Relaxed structures: Fd-3m Si(110) on Fddd Sc2S3(001)

2 cells of Si(110) on 1 of Sc2S3(001), with [1-12] along [110]; the film is strained by −3.8% and −4.4% in the plane and +2.8% along its normal. The learned potential PET-MAD placed the film on the substrate, for up to three pairs of terminations. DFT then relaxed up to 6 Å on each side of the interface, with the rest of the substrate held and the rest of the film rigid, and the same atoms of each slab alone.

The interface (H4S24Sc16Si48), relaxed in r2SCAN+rVV10:
92
Lattice="6.3706 0 0 2.0897 6.0181 0 0 0 60.48" pbc="T T F"
S 2.259 1.589 7.734
S 6.2 4.431 7.73
Sc 4.229 3.014 7.995
Sc 3.185 0.003 9.507
Sc 7.413 3.011 9.47
S 5.282 1.504 9.599
S 3.172 4.516 9.6
S 2.132 1.573 11.335
S 6.33 4.447 11.335
Sc 4.229 3.01 11.45
Sc 1.045 3.009 13.212
S 5.3 1.571 13.271
S 3.16 4.447 13.271
Sc 0 0 15.004
S 2.082 1.552 15.057
Sc 4.23 3.009 15.11
S 6.379 4.466 15.057
S 5.363 1.483 16.844
S 3.097 4.535 16.844
Sc 1.045 3.009 16.903
Sc 0 0 18.725
S 2.052 1.526 18.784
S 6.408 4.492 18.784
Sc 3.185 0 20.518
S 5.334 1.457 20.57
Sc 1.045 3.009 20.623
S 3.126 4.561 20.57
Sc 0 0 22.416
S 2.115 1.438 22.357
S 6.345 4.58 22.357
Sc 5.268 6.014 24.219
S 5.29 1.451 24.315
S 3.162 4.569 24.321
S 2.144 1.484 26.026
Sc 4.225 2.996 26.043
S 6.307 4.532 26.025
Sc 6.353 0.003 26.104
Sc 3.182 0.001 27.82
S 5.34 1.553 27.911
S 3.218 4.532 27.882
Si 2.398 1.672 29.807
Si 6.607 4.737 29.805
Si 2.407 3.974 29.889
Si 4.642 1.044 30.029
Si 3.537 4.78 31.804
Si 1.557 1.057 31.87
Si 5.778 1.85 31.886
Si 5.744 4.141 31.866
Si 4.72 1.094 33.834
Si 2.536 1.791 33.848
Si 2.561 4.087 33.82
Si 6.756 4.82 33.848
Si 1.52 1.083 35.814
Si 5.717 1.802 35.813
Si 5.75 4.093 35.814
Si 3.577 4.811 35.813
Si 4.705 1.083 37.789
Si 2.532 1.802 37.788
Si 2.564 4.093 37.789
Si 6.762 4.811 37.788
Si 1.52 1.083 39.764
Si 5.717 1.802 39.763
Si 5.75 4.093 39.764
Si 3.577 4.811 39.763
Si 4.705 1.083 41.738
Si 2.532 1.802 41.737
Si 2.564 4.093 41.738
Si 6.762 4.811 41.737
Si 1.52 1.083 43.713
Si 5.717 1.802 43.712
Si 5.75 4.093 43.713
Si 3.577 4.811 43.712
Si 4.705 1.083 45.688
Si 2.532 1.802 45.687
Si 2.564 4.093 45.688
Si 6.762 4.811 45.687
Si 1.521 1.081 47.655
Si 5.722 1.803 47.654
Si 5.751 4.09 47.655
Si 3.581 4.812 47.654
Si 4.714 1.083 49.624
Si 2.532 1.797 49.623
Si 2.574 4.092 49.624
Si 6.762 4.806 49.623
Si 1.527 1.083 51.6
Si 5.721 1.801 51.599
Si 5.757 4.092 51.6
Si 3.581 4.81 51.599
H 4.952 1.257 52.758
H 2.294 1.628 52.758
H 2.812 4.266 52.758
H 6.524 4.637 52.758

The strained slab of Fd-3m Si(110) alone (H4Si48), relaxed in r2SCAN+rVV10:
52
Lattice="6.3706 0 0 2.0897 6.0181 0 0 0 38.4" pbc="T T F"
Si 2.276 1.62 7.57
Si 6.506 4.629 7.57
Si 4.273 0.775 8.392
Si 2.133 3.784 8.392
Si 1.54 1.097 9.789
Si 5.77 4.106 9.789
Si 5.688 1.782 9.919
Si 3.548 4.792 9.919
Si 2.495 1.777 11.838
Si 6.725 4.786 11.838
Si 4.689 1.072 11.901
Si 2.549 4.081 11.901
Si 1.512 1.079 13.855
Si 5.71 1.798 13.854
Si 5.742 4.088 13.855
Si 3.57 4.807 13.854
Si 4.697 1.079 15.83
Si 2.525 1.798 15.829
Si 2.557 4.088 15.83
Si 6.755 4.807 15.829
Si 1.512 1.079 17.804
Si 5.71 1.798 17.804
Si 5.742 4.088 17.804
Si 3.57 4.807 17.804
Si 4.697 1.079 19.779
Si 2.525 1.798 19.778
Si 2.557 4.088 19.779
Si 6.755 4.807 19.778
Si 1.512 1.079 21.754
Si 5.71 1.798 21.753
Si 5.742 4.088 21.754
Si 3.57 4.807 21.753
Si 4.697 1.079 23.729
Si 2.525 1.798 23.728
Si 2.557 4.088 23.729
Si 6.755 4.807 23.728
Si 1.513 1.076 25.696
Si 5.714 1.798 25.695
Si 5.743 4.085 25.696
Si 3.574 4.807 25.695
Si 4.707 1.079 27.665
Si 2.525 1.793 27.664
Si 2.566 4.088 27.665
Si 6.755 4.802 27.664
Si 1.519 1.078 29.64
Si 5.714 1.796 29.64
Si 5.749 4.087 29.64
Si 3.574 4.805 29.64
H 4.945 1.253 30.799
H 2.286 1.624 30.799
H 2.804 4.262 30.799
H 6.516 4.633 30.799
